Relaxed crystal structures

YCuO2 (R-3m), relaxed in r2SCAN:
{"group": "R-3m", "cell": {"a": 3.533, "c": 16.999}, "sites": [["Cu", "3a", 0, 0, 0], ["Y", "3b", 0, 0, 0.5], ["O", "6c", 0, 0, 0.1064]]}

YPO4 (I41/amd), relaxed in r2SCAN:
{"group": "I4_1/amd", "origin": 2, "cell": {"a": 6.904, "c": 6.025}, "sites": [["Y", "4a", 0, 0.75, 0.125], ["P", "4b", 0, 0.25, 0.375], ["O", "16h", 0, 0.0754, 0.2157]]}

YAuO2 (R-3m), relaxed in r2SCAN:
{"group": "R-3m", "cell": {"a": 3.555, "c": 18.083}, "sites": [["Au", "3a", 0, 0, 0], ["Y", "3b", 0, 0, 0.5], ["O", "6c", 0, 0, 0.1117]]}

YOF (F-43m), relaxed in HSE06:
{"group": "F-43m", "cell": {"a": 5.376}, "sites": [["Y", "4a", 0, 0, 0], ["O", "4c", 0.25, 0.25, 0.25], ["F", "4d", 0.75, 0.75, 0.75]]}

YOF (R-3m), relaxed in HSE06:
{"group": "R-3m", "cell": {"a": 3.791, "c": 18.929}, "sites": [["Y", "6c", 0, 0, 0.2411], ["O", "6c", 0, 0, 0.1216], ["F", "6c", 0, 0, 0.3698]]}
